Relaxed surfaces of RhSc3S6 (F222)

Miller indices refer to the conventional cell with roughly a = 10.2 Å, b = 7.3 Å, c = 21.2 Å. A slab's termination, or an adsorbate's site, needn't be the most stable one. Unless it was free, the lattice is the bulk crystal's, which may come from another functional.

A (013) slab (6 Rh, 36 S and 18 Sc atoms), relaxed in r2SCAN+rVV10:
60
Lattice="10.2458 0 0 0 15.3214 0 0 0 20.3471" pbc="T T F"
S 2.325 1.238 7.098
S 7.597 6.495 7.184
S 2.816 11.638 7.45
S 5.182 9.035 7.509
S 0.037 14.133 7.542
S 10.242 3.684 7.646
S 5.024 4.004 7.62
S 2.461 6.248 7.562
S 7.886 1.104 7.664
Sc 2.534 3.694 7.718
S 10.196 8.809 7.722
S 5.188 13.824 7.737
Sc 2.519 14.165 7.71
Rh 0.046 1.145 7.803
Sc 10.075 6.332 7.774
Sc 5.133 6.538 7.802
Sc 7.666 8.904 7.756
Rh 5.177 11.439 7.844
S 7.6 11.443 7.777
Sc 7.777 13.975 7.881
Sc 2.715 11.365 9.87
S 2.459 8.825 10.012
S 5.05 1.132 10.123
Sc 7.603 1.194 10.142
S 10.198 1.209 10.066
Sc 5.088 3.725 10.096
S 5.24 11.651 10.093
S 2.727 13.949 10.131
S 2.525 3.714 10.186
S 7.648 3.753 10.161
Sc 2.48 6.273 10.205
S 10.173 6.335 10.224
Rh 0.031 8.806 10.157
S 7.85 8.839 10.216
Rh 5.154 13.982 10.19
Sc 10.211 3.741 10.251
S 5.075 6.258 10.281
S 0.117 11.137 10.254
S 7.582 13.963 10.335
Sc 7.837 11.423 10.477
Sc 0.01 0.929 12.545
Rh 5.169 6.322 12.544
Sc 2.654 8.813 12.466
Rh 0.054 11.349 12.503
Sc 4.952 1.135 12.573
Sc 7.657 3.773 12.629
Sc 7.642 8.623 12.638
S 0.065 8.964 12.61
S 2.477 11.345 12.57
Sc 2.544 13.884 12.591
S 5.073 13.979 12.625
S 10.147 3.462 12.727
S 5.119 3.782 12.701
S 2.764 6.363 12.683
S 7.584 1.219 12.785
S 5.16 8.655 12.805
S 0.059 13.754 12.838
S 7.939 11.15 12.898
S 2.474 0.972 13.163
S 7.447 6.229 13.25

A (013) slab with H added as an adsorbate (1 H, 6 Rh, 36 S and 18 Sc atoms, net moment 1 μB), relaxed in r2SCAN+rVV10 with the first 39 atoms held:
61
Lattice="10.2458 0 0 0 15.3214 0 0 0 20.3471" pbc="T T F"
S 2.325 1.238 5.848
S 7.597 6.495 5.934
S 2.816 11.638 6.2
S 2.461 6.248 6.312
S 5.182 9.035 6.259
S 0.037 14.133 6.292
S 7.886 1.104 6.414
S 10.242 3.684 6.396
S 5.024 4.004 6.37
Sc 2.534 3.694 6.468
Sc 10.075 6.332 6.524
S 10.196 8.809 6.472
Sc 7.666 8.904 6.506
S 7.6 11.443 6.527
S 5.188 13.824 6.487
Sc 2.519 14.165 6.46
Rh 0.046 1.145 6.553
Sc 5.133 6.538 6.552
Rh 5.177 11.439 6.594
Sc 7.777 13.975 6.631
Sc 2.715 11.365 8.62
S 10.198 1.209 8.816
Sc 5.088 3.725 8.846
S 2.459 8.825 8.762
S 5.24 11.651 8.843
S 5.05 1.132 8.873
Sc 7.603 1.194 8.892
S 2.525 3.714 8.936
S 7.648 3.753 8.911
Rh 0.031 8.806 8.907
S 2.727 13.949 8.881
Rh 5.154 13.982 8.94
Sc 10.211 3.741 9.001
Sc 2.48 6.273 8.955
S 5.075 6.258 9.031
S 10.173 6.335 8.974
S 7.85 8.839 8.966
S 7.582 13.963 9.085
Sc 7.837 11.423 9.227
S 0.117 11.129 9.004
Sc 2.692 8.746 11.247
Sc 0.073 0.778 11.269
Sc 4.983 1.137 11.321
S 0.053 8.96 11.348
Rh 0.035 11.32 11.255
S 2.455 11.312 11.315
Sc 2.605 13.833 11.335
Sc 7.463 3.927 11.389
Sc 7.572 8.614 11.4
S 5.113 13.98 11.386
S 7.675 1.332 11.528
S 5.023 3.727 11.502
S 2.641 6.317 11.478
Rh 5.085 6.253 11.475
S 10.088 3.438 11.624
S 7.92 11.145 11.647
S 0.082 13.721 11.581
H 0.879 4.301 11.812
S 5.121 8.619 11.776
S 2.487 0.949 11.874
S 7.432 6.254 12.118

A (013) slab with H added as an adsorbate (1 H, 6 Rh, 36 S and 18 Sc atoms, net moment 1 μB), relaxed in r2SCAN+rVV10 with the first 39 atoms held:
61
Lattice="10.2458 0 0 0 15.3214 0 0 0 20.3471" pbc="T T F"
S 2.325 1.238 5.848
S 7.597 6.495 5.934
S 2.816 11.638 6.2
S 2.461 6.248 6.312
S 5.182 9.035 6.259
S 0.037 14.133 6.292
S 7.886 1.104 6.414
S 10.242 3.684 6.396
S 5.024 4.004 6.37
Sc 2.534 3.694 6.468
Sc 10.075 6.332 6.524
S 10.196 8.809 6.472
Sc 7.666 8.904 6.506
S 7.6 11.443 6.527
S 5.188 13.824 6.487
Sc 2.519 14.165 6.46
Rh 0.046 1.145 6.553
Sc 5.133 6.538 6.552
Rh 5.177 11.439 6.594
Sc 7.777 13.975 6.631
Sc 2.715 11.365 8.62
S 10.198 1.209 8.816
Sc 5.088 3.725 8.846
S 2.459 8.825 8.762
S 5.24 11.651 8.843
S 5.05 1.132 8.873
Sc 7.603 1.194 8.892
S 2.525 3.714 8.936
S 7.648 3.753 8.911
Rh 0.031 8.806 8.907
S 2.727 13.949 8.881
Rh 5.154 13.982 8.94
Sc 10.211 3.741 9.001
Sc 2.48 6.273 8.955
S 5.075 6.258 9.031
S 10.173 6.335 8.974
S 7.85 8.839 8.966
S 7.582 13.963 9.085
Sc 7.837 11.423 9.227
S 0.119 11.13 9.011
Sc 0.022 1.181 11.248
Sc 2.683 8.777 11.235
Sc 4.988 1.197 11.328
Rh 0.008 11.256 11.273
S 2.42 11.349 11.34
Sc 2.706 13.891 11.31
Sc 7.623 3.824 11.382
Rh 5.111 6.301 11.38
Sc 7.587 8.565 11.387
S 0.051 8.921 11.353
S 5.144 13.991 11.389
S 10.146 3.596 11.513
S 5.092 3.749 11.486
S 2.691 6.354 11.453
S 7.627 1.246 11.553
S 0.009 13.735 11.568
S 5.133 8.644 11.684
S 7.911 11.101 11.663
S 2.479 0.931 11.954
S 7.416 6.214 12.077
H 10.126 13.724 12.908

A (013) slab with H added as an adsorbate (1 H, 6 Rh, 36 S and 18 Sc atoms, net moment 1 μB), relaxed in r2SCAN+rVV10 with the first 39 atoms held:
61
Lattice="10.2458 0 0 0 15.3214 0 0 0 20.3471" pbc="T T F"
S 2.325 1.238 5.848
S 7.597 6.495 5.934
S 2.816 11.638 6.2
S 2.461 6.248 6.312
S 5.182 9.035 6.259
S 0.037 14.133 6.292
S 7.886 1.104 6.414
S 10.242 3.684 6.396
S 5.024 4.004 6.37
Sc 2.534 3.694 6.468
Sc 10.075 6.332 6.524
S 10.196 8.809 6.472
Sc 7.666 8.904 6.506
S 7.6 11.443 6.527
S 5.188 13.824 6.487
Sc 2.519 14.165 6.46
Rh 0.046 1.145 6.553
Sc 5.133 6.538 6.552
Rh 5.177 11.439 6.594
Sc 7.777 13.975 6.631
Sc 2.715 11.365 8.62
S 10.198 1.209 8.816
Sc 5.088 3.725 8.846
S 2.459 8.825 8.762
S 5.24 11.651 8.843
S 5.05 1.132 8.873
Sc 7.603 1.194 8.892
S 2.525 3.714 8.936
S 7.648 3.753 8.911
Rh 0.031 8.806 8.907
S 2.727 13.949 8.881
Rh 5.154 13.982 8.94
Sc 10.211 3.741 9.001
Sc 2.48 6.273 8.955
S 5.075 6.258 9.031
S 10.173 6.335 8.974
S 7.85 8.839 8.966
S 7.582 13.963 9.085
Sc 7.837 11.423 9.227
S 0.115 11.133 9.005
Sc 2.697 8.799 11.236
Sc 0.007 0.923 11.293
Sc 4.941 1.126 11.325
Rh 0.027 11.339 11.254
S 2.446 11.337 11.319
Sc 2.535 13.875 11.339
Sc 7.651 3.74 11.387
Sc 7.638 8.648 11.396
S 0.069 8.954 11.359
S 5.063 13.969 11.377
S 7.579 1.208 11.535
S 10.133 3.469 11.483
S 5.113 3.742 11.48
Rh 5.135 6.264 11.522
S 2.7 6.358 11.497
S 0.045 13.749 11.58
S 5.167 8.646 11.73
S 7.911 11.148 11.655
S 2.46 0.963 11.913
S 7.352 6.209 12.172
H 4.826 6.21 13.028

A (013) slab (6 Rh, 36 S and 18 Sc atoms), relaxed in HSE06+D4 with the first 39 atoms held:
60
Lattice="10.2458 0 0 0 15.3214 0 0 0 20.3471" pbc="T T F"
S 2.325 1.238 5.848
S 7.597 6.495 5.934
S 2.816 11.638 6.2
S 2.461 6.248 6.312
S 5.182 9.035 6.259
S 0.037 14.133 6.292
S 7.886 1.104 6.414
S 10.242 3.684 6.396
S 5.024 4.004 6.37
Sc 2.534 3.694 6.468
Sc 10.075 6.332 6.524
S 10.196 8.809 6.472
Sc 7.666 8.904 6.506
S 7.6 11.443 6.527
S 5.188 13.824 6.487
Sc 2.519 14.165 6.46
Rh 0.046 1.145 6.553
Sc 5.133 6.538 6.552
Rh 5.177 11.439 6.594
Sc 7.777 13.975 6.631
Sc 2.715 11.365 8.62
S 10.198 1.209 8.816
Sc 5.088 3.725 8.846
S 2.459 8.825 8.762
S 5.24 11.651 8.843
S 5.05 1.132 8.873
Sc 7.603 1.194 8.892
S 2.525 3.714 8.936
S 7.648 3.753 8.911
Rh 0.031 8.806 8.907
S 2.727 13.949 8.881
Rh 5.154 13.982 8.94
Sc 10.211 3.741 9.001
Sc 2.48 6.273 8.955
S 5.075 6.258 9.031
S 10.173 6.335 8.974
S 7.85 8.839 8.966
S 7.582 13.963 9.085
Sc 7.837 11.423 9.227
S 0.115 11.12 9.011
Sc 2.697 8.811 11.201
Sc 0.023 0.906 11.272
Sc 4.959 1.131 11.305
Rh 5.178 6.309 11.287
S 0.095 8.974 11.327
Rh 0.074 11.333 11.253
S 2.478 11.337 11.283
Sc 2.56 13.878 11.327
S 5.14 3.778 11.432
Sc 7.673 3.761 11.364
S 2.785 6.371 11.414
Sc 7.679 8.621 11.371
S 5.076 13.981 11.353
S 7.587 1.212 11.508
S 10.151 3.432 11.463
S 5.193 8.631 11.517
S 0.085 13.748 11.55
S 7.963 11.139 11.629
S 2.485 0.963 11.867
S 7.479 6.225 11.906

A (013) slab with H added as an adsorbate (1 H, 6 Rh, 36 S and 18 Sc atoms, net moment 1 μB), relaxed in HSE06+D4 with the first 39 atoms held:
61
Lattice="10.2458 0 0 0 15.3214 0 0 0 20.3471" pbc="T T F"
S 2.325 1.238 5.848
S 7.597 6.495 5.934
S 2.816 11.638 6.2
S 2.461 6.248 6.312
S 5.182 9.035 6.259
S 0.037 14.133 6.292
S 7.886 1.104 6.414
S 10.242 3.684 6.396
S 5.024 4.004 6.37
Sc 2.534 3.694 6.468
Sc 10.075 6.332 6.524
S 10.196 8.809 6.472
Sc 7.666 8.904 6.506
S 7.6 11.443 6.527
S 5.188 13.824 6.487
Sc 2.519 14.165 6.46
Rh 0.046 1.145 6.553
Sc 5.133 6.538 6.552
Rh 5.177 11.439 6.594
Sc 7.777 13.975 6.631
Sc 2.715 11.365 8.62
S 10.198 1.209 8.816
Sc 5.088 3.725 8.846
S 2.459 8.825 8.762
S 5.24 11.651 8.843
S 5.05 1.132 8.873
Sc 7.603 1.194 8.892
S 2.525 3.714 8.936
S 7.648 3.753 8.911
Rh 0.031 8.806 8.907
S 2.727 13.949 8.881
Rh 5.154 13.982 8.94
Sc 10.211 3.741 9.001
Sc 2.48 6.273 8.955
S 5.075 6.258 9.031
S 10.173 6.335 8.974
S 7.85 8.839 8.966
S 7.582 13.963 9.085
Sc 7.837 11.423 9.227
S 0.115 11.114 9.013
Sc 0.08 0.748 11.245
Sc 2.723 8.74 11.236
Sc 4.979 1.134 11.303
S 0.072 8.964 11.316
Rh 0.053 11.3 11.255
S 2.453 11.307 11.28
Sc 2.617 13.826 11.322
Sc 7.467 3.923 11.374
Sc 7.58 8.605 11.385
S 5.113 13.985 11.362
S 7.68 1.327 11.5
S 5.034 3.711 11.484
Rh 5.088 6.242 11.504
S 2.651 6.326 11.46
S 0.104 13.707 11.543
S 10.081 3.409 11.603
S 7.943 11.126 11.627
S 2.485 0.937 11.835
H 0.861 4.271 11.82
S 5.139 8.605 11.767
S 7.45 6.244 12.071
